Relaxed structures: I4/mmm ZrAl3(001) on I4/mmm Ba2ZrS4(001)

8 cells of ZrAl3(001) on 5 of Ba2ZrS4(001), with [110] along [2-10]; the film is strained by −1.8% and −1.8% in the plane and +1.2% along its normal. The learned potential PET-MAD placed the film on the substrate, for up to three pairs of terminations. DFT then relaxed up to 6 Å on each side of the interface, with the rest of the substrate held and the rest of the film rigid, and the same atoms of each slab alone.

The interface (96 Al, 30 Ba, 60 S and 47 Zr atoms), relaxed in r2SCAN+rVV10:
233
Lattice="4.9585 9.917 0 -9.917 4.9585 0 0 0 51.84" pbc="T T F"
S -4.964 4.953 6.62
S -0.006 4.953 6.62
S -4.964 9.911 6.62
S -0.006 9.911 6.62
S 4.952 9.911 6.62
Ba -2.472 2.478 7.055
Ba -7.431 7.436 7.055
Ba -2.472 7.436 7.055
Ba 2.486 7.436 7.055
Ba -2.472 12.395 7.055
S -4.952 2.477 9.194
S 0.006 2.477 9.194
Zr -9.914 4.956 9.158
S -7.437 4.956 9.193
Zr -4.955 4.956 9.158
S -2.478 4.956 9.193
Zr 0.003 4.956 9.158
S -4.952 7.435 9.194
S 0.006 7.435 9.194
S -7.437 9.915 9.193
Zr -4.955 9.915 9.158
S -2.478 9.915 9.193
Zr 0.003 9.915 9.158
S 2.48 9.915 9.193
S -4.952 12.393 9.194
Ba -2.479 2.479 11.43
Ba -7.438 7.438 11.43
Ba -2.479 7.438 11.43
Ba 2.479 7.438 11.43
Ba -2.479 12.396 11.43
S 0 0 11.773
S -4.958 4.958 11.773
S 0 4.958 11.773
S -4.958 9.917 11.773
S 0 9.917 11.773
S -2.479 2.479 14.496
S -7.438 7.438 14.496
S -2.479 7.438 14.496
S 2.479 7.438 14.496
S -2.479 12.396 14.496
Ba 0 0 14.839
Ba -4.958 4.958 14.839
Ba 0 4.958 14.839
Ba -4.958 9.917 14.839
Ba 0 9.917 14.839
S -4.958 2.479 17.075
Zr -2.479 2.479 17.075
S 0 2.479 17.075
S -7.438 4.958 17.075
S -2.479 4.958 17.075
S 2.479 4.958 17.075
Zr -7.438 7.438 17.075
S -4.959 7.438 17.075
Zr -2.479 7.438 17.075
S 0 7.438 17.075
Zr 2.479 7.438 17.075
S -2.479 9.917 17.075
S 2.479 9.917 17.075
S -4.958 12.396 17.075
Zr -2.479 12.396 17.075
Ba 0 0 19.311
Ba -4.958 4.958 19.311
Ba 0 4.958 19.311
Ba -4.958 9.917 19.311
Ba 0 9.917 19.311
S -2.479 2.479 19.654
S -7.438 7.438 19.654
S -2.479 7.438 19.654
S 2.479 7.438 19.654
S -2.479 12.396 19.654
S 0 0 22.378
S -4.958 4.958 22.378
S 0 4.958 22.378
S -4.958 9.917 22.378
S 0 9.917 22.378
Ba -2.479 2.479 22.721
Ba -7.438 7.438 22.721
Ba -2.479 7.438 22.721
Ba 2.479 7.438 22.721
Ba -2.479 12.396 22.721
Zr 0.006 4.936 24.799
Zr -4.992 9.914 24.804
Zr 4.948 9.914 24.837
S -0.025 12.383 24.786
S -7.468 4.923 24.893
Zr -4.971 4.937 24.871
S -2.455 4.941 24.921
S -5.015 7.455 24.945
S 2.476 9.904 24.914
S 0.007 2.471 25.049
Zr -0.04 9.912 24.959
S -2.545 9.874 25.081
S -0.019 7.391 25.171
S -4.979 12.388 25.221
S 2.467 4.994 25.334
Ba -2.645 2.481 26.93
Ba -7.425 7.219 27.033
Ba -2.639 7.255 27.012
Ba -2.315 12.426 26.988
Ba 2.441 7.771 27.164
S -5.042 4.868 27.452
S 0.098 10.218 27.563
S 0.09 0.181 27.966
S -0.558 4.403 28.171
S -4.73 9.352 28.225
Al 1.077 4.736 29.911
Al -5.273 11.067 29.881
Zr -0.279 2.253 30.041
Zr -5.253 4.723 29.977
Al -0.363 8.322 30.145
Al 3.307 9.722 30.085
Zr 0.801 10.827 30.097
Zr -2.837 9.674 30.174
Zr -4.089 13.523 30.189
Al -2.852 3.362 30.32
Zr -1.502 5.845 30.255
Al -7.659 6.049 30.302
Al -3.949 7.119 30.33
Zr -6.392 8.506 30.274
Al -1.64 12.206 30.334
Zr 2.171 7.214 30.414
Al -2.206 1.585 32.242
Al -9.616 5.388 32.233
Al -8.362 7.849 32.237
Al -3.456 11.554 32.243
Al -4.685 2.849 32.264
Al -0.933 4.036 32.251
Al -7.12 4.132 32.271
Al -3.434 5.286 32.283
Al 0.298 6.537 32.297
Al -5.866 6.551 32.288
Al -2.157 7.792 32.287
Al -4.62 9.054 32.288
Al 1.504 9.085 32.297
Al -7.093 10.3 32.29
Al -0.961 10.293 32.259
Al -5.885 12.826 32.285
Zr -0.318 2.235 34.331
Zr -1.553 5.924 34.341
Zr 2.16 7.2 34.34
Zr -6.497 8.438 34.342
Zr -2.798 9.678 34.335
Zr -4.04 13.413 34.334
Al -2.805 3.453 34.438
Zr -5.276 4.706 34.382
Al -7.748 5.969 34.426
Zr 0.897 10.91 34.367
Al -1.573 12.158 34.432
Al 0.938 4.708 34.472
Al -4.025 7.182 34.455
Al -0.327 8.418 34.471
Al 3.385 9.682 34.453
Al -5.274 10.931 34.476
Al -2.178 1.613 36.604
Al -4.657 2.856 36.606
Al -7.137 4.093 36.604
Al -0.938 4.095 36.606
Al -9.615 5.335 36.606
Al -3.418 5.332 36.604
Al -5.897 6.575 36.606
Al 0.301 6.572 36.604
Al -8.376 7.811 36.604
Al -2.178 7.814 36.606
Al -4.658 9.051 36.604
Al 1.541 9.054 36.606
Al -7.136 10.293 36.606
Al -0.939 10.291 36.604
Al -3.417 11.533 36.606
Al -5.897 12.77 36.604
Al -0.319 2.235 38.785
Al -5.278 4.714 38.785
Al -1.559 5.954 38.785
Al 2.16 7.194 38.785
Al -6.517 8.433 38.785
Al -2.798 9.673 38.785
Al 0.92 10.912 38.785
Al -4.038 13.392 38.785
Zr -2.798 3.475 38.87
Zr 0.921 4.714 38.87
Zr -7.756 5.954 38.87
Zr -4.037 7.194 38.87
Zr -0.319 8.433 38.87
Zr 3.4 9.673 38.87
Zr -5.277 10.913 38.87
Zr -1.558 12.152 38.87
Al -2.183 1.615 40.927
Al -4.661 2.854 40.927
Al -7.142 4.094 40.927
Al -0.942 4.094 40.927
Al -9.62 5.333 40.927
Al -3.423 5.334 40.927
Al -5.901 6.573 40.927
Al 0.296 6.573 40.927
Al -8.382 7.813 40.927
Al -2.182 7.813 40.927
Al -4.663 9.052 40.927
Al 1.537 9.052 40.927
Al -7.14 10.292 40.927
Al -0.944 10.292 40.927
Al -3.421 11.531 40.927
Al -5.902 12.771 40.927
Zr -2.803 3.474 42.995
Zr 0.916 4.713 42.995
Zr -7.761 5.953 42.995
Zr -4.042 7.193 42.995
Zr -0.323 8.432 42.995
Zr 3.396 9.672 42.995
Zr -5.282 10.912 42.995
Zr -1.563 12.151 42.995
Al -0.325 2.234 43.074
Al -5.283 4.714 43.074
Al -1.565 5.953 43.074
Al 2.154 7.193 43.074
Al -6.523 8.432 43.074
Al -2.804 9.672 43.074
Al 0.915 10.912 43.074
Al -4.044 13.391 43.074
Al -2.185 1.615 45.22
Al -4.663 2.854 45.22
Al -7.143 4.094 45.22
Al -0.944 4.094 45.22
Al -9.621 5.333 45.22
Al -3.424 5.334 45.22
Al -5.902 6.573 45.22
Al 0.295 6.573 45.22
Al -8.383 7.813 45.22
Al -2.184 7.812 45.22
Al -4.664 9.053 45.22
Al 1.535 9.052 45.22
Al -7.142 10.292 45.22
Al -0.945 10.292 45.22
Al -3.423 11.531 45.22
Al -5.903 12.771 45.22

The strained slab of I4/mmm ZrAl3(001) alone (96 Al and 32 Zr atoms), relaxed in r2SCAN+rVV10:
128
Lattice="4.9585 9.917 0 -9.917 4.9585 0 0 0 28.8" pbc="T T F"
Al -2.831 3.458 6.783
Al 0.888 4.697 6.783
Al -7.789 5.937 6.783
Al -4.071 7.176 6.783
Al -0.352 8.416 6.783
Al 3.367 9.656 6.783
Al -5.31 10.895 6.783
Al -1.591 12.135 6.783
Zr -0.352 2.218 6.999
Zr -5.31 4.697 6.999
Zr -1.591 5.937 6.999
Zr 2.127 7.177 6.999
Zr -6.55 8.416 6.999
Zr -2.831 9.656 6.999
Zr 0.888 10.896 6.999
Zr -4.071 13.375 6.999
Al -2.211 1.598 8.971
Al -4.69 2.838 8.971
Al -7.17 4.077 8.971
Al -0.971 4.078 8.971
Al -9.649 5.317 8.971
Al -3.451 5.317 8.971
Al -5.93 6.557 8.971
Al 0.268 6.557 8.971
Al -8.409 7.796 8.971
Al -2.211 7.796 8.971
Al -4.69 9.036 8.971
Al 1.508 9.036 8.971
Al -7.17 10.276 8.971
Al -0.972 10.275 8.971
Al -3.451 11.515 8.971
Al -5.93 12.755 8.971
Zr -0.352 2.218 11.036
Zr -5.31 4.697 11.036
Zr -1.591 5.937 11.036
Zr 2.128 7.177 11.036
Zr -6.55 8.416 11.036
Zr -2.831 9.656 11.036
Zr 0.888 10.895 11.036
Zr -4.071 13.375 11.036
Al -2.831 3.458 11.157
Al 0.888 4.697 11.157
Al -7.789 5.937 11.157
Al -4.071 7.176 11.157
Al -0.352 8.416 11.157
Al 3.367 9.656 11.157
Al -5.31 10.895 11.157
Al -1.591 12.135 11.157
Al -2.212 1.597 13.304
Al -4.69 2.839 13.306
Al -7.17 4.076 13.304
Al -0.971 4.079 13.306
Al -9.649 5.319 13.306
Al -3.451 5.316 13.304
Al -5.93 6.558 13.306
Al 0.268 6.555 13.304
Al -8.41 7.795 13.304
Al -2.211 7.798 13.306
Al -4.691 9.035 13.304
Al 1.508 9.037 13.306
Al -7.17 10.277 13.306
Al -0.972 10.274 13.304
Al -3.451 11.517 13.306
Al -5.93 12.754 13.304
Al -0.352 2.219 15.485
Al -5.311 4.698 15.485
Al -1.592 5.937 15.485
Al 2.127 7.177 15.485
Al -6.551 8.417 15.485
Al -2.832 9.656 15.485
Al 0.887 10.896 15.485
Al -4.071 13.375 15.485
Zr -2.831 3.458 15.57
Zr 0.888 4.698 15.57
Zr -7.79 5.938 15.57
Zr -4.071 7.177 15.57
Zr -0.352 8.417 15.57
Zr 3.367 9.656 15.57
Zr -5.31 10.896 15.57
Zr -1.592 12.136 15.57
Al -2.217 1.598 17.627
Al -4.694 2.838 17.627
Al -7.175 4.077 17.627
Al -0.976 4.077 17.627
Al -9.653 5.317 17.627
Al -3.456 5.317 17.627
Al -5.934 6.557 17.627
Al 0.263 6.557 17.627
Al -8.415 7.796 17.627
Al -2.215 7.796 17.627
Al -4.696 9.036 17.627
Al 1.504 9.036 17.627
Al -7.174 10.275 17.627
Al -0.977 10.276 17.627
Al -3.455 11.515 17.627
Al -5.936 12.755 17.627
Zr -2.836 3.457 19.695
Zr 0.883 4.697 19.695
Zr -7.794 5.936 19.695
Zr -4.075 7.176 19.695
Zr -0.357 8.416 19.695
Zr 3.362 9.655 19.695
Zr -5.315 10.895 19.695
Zr -1.596 12.135 19.695
Al -0.358 2.218 19.774
Al -5.317 4.697 19.774
Al -1.598 5.937 19.774
Al 2.121 7.176 19.774
Al -6.556 8.416 19.774
Al -2.837 9.656 19.774
Al 0.881 10.895 19.774
Al -4.077 13.374 19.774
Al -2.218 1.598 21.92
Al -4.696 2.838 21.92
Al -7.176 4.078 21.92
Al -0.977 4.077 21.92
Al -9.655 5.317 21.92
Al -3.458 5.317 21.92
Al -5.936 6.556 21.92
Al 0.261 6.557 21.92
Al -8.416 7.796 21.92
Al -2.217 7.796 21.92
Al -4.697 9.036 21.92
Al 1.502 9.036 21.92
Al -7.175 10.275 21.92
Al -0.978 10.276 21.92
Al -3.457 11.515 21.92
Al -5.937 12.755 21.92

The interface (96 Al, 30 Ba, 60 S and 47 Zr atoms), relaxed in r2SCAN+rVV10:
233
Lattice="4.9585 9.917 0 -9.917 4.9585 0 0 0 51.84" pbc="T T F"
S -4.964 4.953 6.662
S -0.006 4.953 6.662
S -4.964 9.911 6.662
S -0.006 9.911 6.662
S 4.952 9.911 6.662
Ba -2.472 2.478 7.096
Ba -7.431 7.436 7.096
Ba -2.472 7.436 7.096
Ba 2.486 7.436 7.096
Ba -2.472 12.395 7.096
S -4.952 2.477 9.236
S 0.006 2.477 9.236
Zr -9.914 4.956 9.2
S -7.437 4.956 9.235
Zr -4.955 4.956 9.2
S -2.478 4.956 9.235
Zr 0.003 4.956 9.2
S -4.952 7.435 9.236
S 0.006 7.435 9.236
S -7.437 9.915 9.235
Zr -4.955 9.915 9.2
S -2.478 9.915 9.235
Zr 0.003 9.915 9.2
S 2.48 9.915 9.235
S -4.952 12.393 9.236
Ba -2.479 2.479 11.471
Ba -7.438 7.438 11.471
Ba -2.479 7.438 11.471
Ba 2.479 7.438 11.471
Ba -2.479 12.396 11.471
S 0 0 11.814
S -4.958 4.958 11.814
S 0 4.958 11.814
S -4.958 9.917 11.814
S 0 9.917 11.814
S -2.479 2.479 14.537
S -7.438 7.438 14.537
S -2.479 7.438 14.537
S 2.479 7.438 14.537
S -2.479 12.396 14.537
Ba 0 0 14.88
Ba -4.958 4.958 14.88
Ba 0 4.958 14.88
Ba -4.958 9.917 14.88
Ba 0 9.917 14.88
S -4.958 2.479 17.117
Zr -2.479 2.479 17.117
S 0 2.479 17.117
S -7.438 4.958 17.117
S -2.479 4.958 17.117
S 2.479 4.958 17.117
Zr -7.438 7.438 17.117
S -4.959 7.438 17.117
Zr -2.479 7.438 17.117
S 0 7.438 17.117
Zr 2.479 7.438 17.117
S -2.479 9.917 17.117
S 2.479 9.917 17.117
S -4.958 12.396 17.117
Zr -2.479 12.396 17.117
Ba 0 0 19.353
Ba -4.958 4.958 19.353
Ba 0 4.958 19.353
Ba -4.958 9.917 19.353
Ba 0 9.917 19.353
S -2.479 2.479 19.696
S -7.438 7.438 19.696
S -2.479 7.438 19.696
S 2.479 7.438 19.696
S -2.479 12.396 19.696
S 0 0 22.419
S -4.958 4.958 22.419
S 0 4.958 22.419
S -4.958 9.917 22.419
S 0 9.917 22.419
Ba -2.479 2.479 22.762
Ba -7.438 7.438 22.762
Ba -2.479 7.438 22.762
Ba 2.479 7.438 22.762
Ba -2.479 12.396 22.762
Zr -4.946 14.858 24.815
S -4.936 2.481 24.889
Zr -4.97 4.953 24.944
Zr -4.94 9.922 24.853
Zr 0.015 9.93 24.944
S -7.457 4.941 24.953
Zr 0.007 4.931 24.953
S -2.48 4.963 24.995
S 0.004 7.428 25.024
S -4.949 7.459 25.044
S -2.477 9.903 25.016
S 0 2.428 25.112
S -7.403 9.906 25.083
S 2.518 9.921 25.155
S -4.976 12.399 25.194
Ba -7.368 7.363 27.029
Ba -2.487 7.393 27.032
Ba -2.345 12.367 27.006
Ba -2.589 2.594 27.075
Ba 2.337 7.434 27.087
S -5.091 4.896 27.63
S -0.023 4.895 27.636
S -0.039 10.089 27.649
S -4.716 9.909 28.01
S -9.224 4.754 28.197
Al 0.172 4.48 29.934
Al 0.119 10.733 29.94
Al -5.874 4.463 30.003
Al -3.501 9.386 30.05
Al -6.031 10.58 30.011
Al -8.374 5.745 30.148
Al -4.663 13.161 30.067
Al -1.142 1.98 30.232
Al 1.442 6.964 30.248
Al -1.03 8.112 30.193
Al 2.635 9.45 30.194
Al -3.516 3.219 30.327
Al -2.351 5.668 30.257
Al -4.76 6.943 30.261
Al -7.211 8.184 30.287
Al -2.278 11.963 30.298
Al 4.526 10.055 32.206
Al -4.104 11.304 32.223
Zr 0.794 2.619 32.296
Al -1.705 3.816 32.324
Al 2.081 5.091 32.29
Zr -0.422 6.277 32.32
Al -6.612 6.363 32.329
Al -2.888 7.541 32.339
Zr 3.349 7.57 32.302
Zr -5.35 8.83 32.33
Al 0.834 8.77 32.253
Zr -1.644 10.033 32.278
Al -0.441 12.53 32.312
Zr -4.173 5.086 32.394
Zr 2.012 11.257 32.409
Zr -2.886 13.81 32.352
Al -1.04 1.982 34.422
Al -3.522 3.223 34.443
Al -6.001 4.462 34.439
Al 0.208 4.463 34.416
Al -8.483 5.72 34.413
Al -2.277 5.704 34.434
Al 1.446 6.946 34.411
Al -4.761 6.956 34.442
Al -7.237 8.194 34.418
Al -1.031 8.175 34.41
Al -3.507 9.44 34.41
Al 2.685 9.41 34.426
Al -5.994 10.67 34.409
Al 0.184 10.654 34.426
Al -2.28 11.9 34.417
Al -4.751 13.142 34.41
Zr 0.823 2.607 36.493
Zr -4.136 5.086 36.493
Zr -0.417 6.326 36.493
Zr 3.302 7.565 36.493
Zr -5.375 8.805 36.493
Zr -1.656 10.044 36.493
Zr 2.063 11.284 36.493
Zr -2.896 13.763 36.493
Al -1.657 3.846 36.579
Al 2.062 5.086 36.579
Al -6.615 6.325 36.579
Al -2.897 7.565 36.579
Al 0.822 8.805 36.579
Al 4.541 10.044 36.579
Al -4.136 11.284 36.579
Al -0.417 12.524 36.579
Al -1.037 1.987 38.758
Al -3.516 3.23 38.76
Al -5.996 4.466 38.758
Al 0.203 4.469 38.76
Al -8.474 5.709 38.76
Al -2.277 5.706 38.758
Al -4.755 6.948 38.76
Al 1.442 6.946 38.758
Al -7.235 8.185 38.758
Al -1.036 8.188 38.76
Al -3.516 9.425 38.758
Al 2.682 9.428 38.76
Al -5.995 10.667 38.76
Al 0.203 10.665 38.758
Al -2.276 11.907 38.76
Al -4.756 13.144 38.758
Al 0.826 2.608 40.876
Al -4.133 5.087 40.876
Al -0.414 6.327 40.876
Al 3.305 7.567 40.876
Al -5.372 8.806 40.876
Al -1.654 10.046 40.876
Al 2.065 11.285 40.876
Al -2.893 13.765 40.876
Zr -1.652 3.848 41.033
Zr 2.066 5.087 41.033
Zr -6.611 6.327 41.033
Zr -2.892 7.567 41.033
Zr 0.827 8.806 41.033
Zr 4.546 10.046 41.033
Zr -4.132 11.286 41.033
Zr -0.413 12.525 41.033
Al -1.033 1.991 43.071
Al -3.514 3.23 43.071
Al -5.992 4.471 43.071
Al 0.205 4.469 43.071
Al -8.472 5.709 43.071
Al -2.273 5.71 43.071
Al -4.753 6.949 43.071
Al 1.446 6.95 43.071
Al -7.231 8.189 43.071
Al -1.034 8.188 43.071
Al -3.512 9.429 43.071
Al 2.685 9.428 43.071
Al -5.993 10.668 43.071
Al 0.207 10.669 43.071
Al -2.274 11.907 43.071
Al -4.752 13.148 43.071
Zr -1.656 3.849 45.046
Zr 2.063 5.088 45.046
Zr -6.614 6.328 45.046
Zr -2.895 7.567 45.046
Zr 0.824 8.807 45.046
Zr 4.543 10.047 45.046
Zr -4.135 11.286 45.046
Zr -0.416 12.526 45.046
Al 0.823 2.612 45.186
Al -4.136 5.091 45.186
Al -0.417 6.331 45.186
Al 3.302 7.57 45.186
Al -5.375 8.81 45.186
Al -1.657 10.05 45.186
Al 2.062 11.289 45.186
Al -2.896 13.768 45.186

The strained slab of I4/mmm ZrAl3(001) alone (96 Al and 32 Zr atoms), relaxed in r2SCAN+rVV10:
128
Lattice="4.9585 9.917 0 -9.917 4.9585 0 0 0 28.8" pbc="T T F"
Al -0.998 1.958 6.921
Al -3.478 3.197 6.921
Al -5.957 4.437 6.921
Al 0.242 4.437 6.92
Al -8.436 5.677 6.921
Al -2.237 5.676 6.921
Al -4.717 6.917 6.921
Al 1.481 6.917 6.921
Al -7.196 8.156 6.921
Al -0.998 8.156 6.921
Al -3.477 9.396 6.921
Al 2.721 9.396 6.921
Al -5.957 10.635 6.921
Al 0.242 10.635 6.921
Al -2.237 11.875 6.921
Al -4.717 13.114 6.921
Al -1.618 3.817 9.029
Al 2.101 5.057 9.029
Al -6.576 6.297 9.029
Al -2.857 7.536 9.029
Al 0.861 8.776 9.029
Al 4.58 10.015 9.029
Al -4.097 11.255 9.029
Al -0.378 12.495 9.029
Zr 0.861 2.578 9.091
Zr -4.097 5.057 9.091
Zr -0.378 6.297 9.091
Zr 3.341 7.536 9.091
Zr -5.337 8.776 9.091
Zr -1.618 10.015 9.091
Zr 2.101 11.255 9.091
Zr -2.857 13.734 9.091
Al -0.998 1.958 11.167
Al -3.477 3.198 11.167
Al -5.956 4.437 11.167
Al 0.242 4.437 11.167
Al -8.436 5.677 11.167
Al -2.238 5.677 11.167
Al -4.717 6.916 11.167
Al 1.481 6.916 11.167
Al -7.196 8.156 11.167
Al -0.998 8.156 11.167
Al -3.477 9.396 11.167
Al 2.721 9.396 11.167
Al -5.956 10.635 11.167
Al 0.242 10.635 11.167
Al -2.238 11.875 11.167
Al -4.717 13.114 11.167
Zr 0.862 2.578 13.229
Zr -4.097 5.057 13.229
Zr -0.378 6.297 13.229
Zr 3.341 7.536 13.229
Zr -5.337 8.776 13.229
Zr -1.618 10.016 13.229
Zr 2.101 11.255 13.229
Zr -2.857 13.734 13.229
Al -1.618 3.817 13.314
Al 2.101 5.057 13.314
Al -6.577 6.296 13.314
Al -2.858 7.536 13.314
Al 0.861 8.776 13.314
Al 4.58 10.015 13.314
Al -4.098 11.255 13.314
Al -0.379 12.495 13.314
Al -0.998 1.958 15.494
Al -3.477 3.201 15.495
Al -5.957 4.438 15.494
Al 0.242 4.44 15.495
Al -8.436 5.68 15.495
Al -2.238 5.677 15.494
Al -4.717 6.92 15.495
Al 1.481 6.917 15.494
Al -7.197 8.156 15.494
Al -0.998 8.159 15.495
Al -3.478 9.396 15.494
Al 2.721 9.399 15.495
Al -5.956 10.638 15.495
Al 0.241 10.636 15.494
Al -2.237 11.878 15.495
Al -4.717 13.115 15.494
Al 0.864 2.579 17.611
Al -4.094 5.059 17.611
Al -0.375 6.298 17.611
Al 3.344 7.538 17.611
Al -5.334 8.777 17.611
Al -1.615 10.017 17.611
Al 2.104 11.257 17.611
Al -2.854 13.736 17.611
Zr -1.614 3.819 17.768
Zr 2.105 5.059 17.768
Zr -6.572 6.298 17.768
Zr -2.853 7.538 17.768
Zr 0.866 8.777 17.768
Zr 4.584 10.017 17.768
Zr -4.093 11.257 17.768
Zr -0.374 12.496 17.768
Al -0.994 1.962 19.806
Al -3.475 3.201 19.806
Al -5.953 4.442 19.806
Al 0.244 4.441 19.806
Al -8.433 5.68 19.806
Al -2.234 5.681 19.806
Al -4.714 6.92 19.806
Al 1.485 6.921 19.806
Al -7.192 8.161 19.806
Al -0.995 8.159 19.806
Al -3.474 9.4 19.806
Al 2.723 9.399 19.806
Al -5.954 10.639 19.806
Al 0.245 10.64 19.806
Al -2.235 11.878 19.806
Al -4.713 13.119 19.806
Zr -1.617 3.82 21.781
Zr 2.102 5.059 21.781
Zr -6.575 6.299 21.781
Zr -2.857 7.539 21.781
Zr 0.862 8.778 21.781
Zr 4.581 10.018 21.781
Zr -4.096 11.258 21.781
Zr -0.377 12.497 21.781
Al 0.862 2.583 21.921
Al -4.097 5.062 21.921
Al -0.378 6.302 21.921
Al 3.341 7.542 21.921
Al -5.337 8.781 21.921
Al -1.618 10.021 21.921
Al 2.101 11.26 21.921
Al -2.857 13.74 21.921
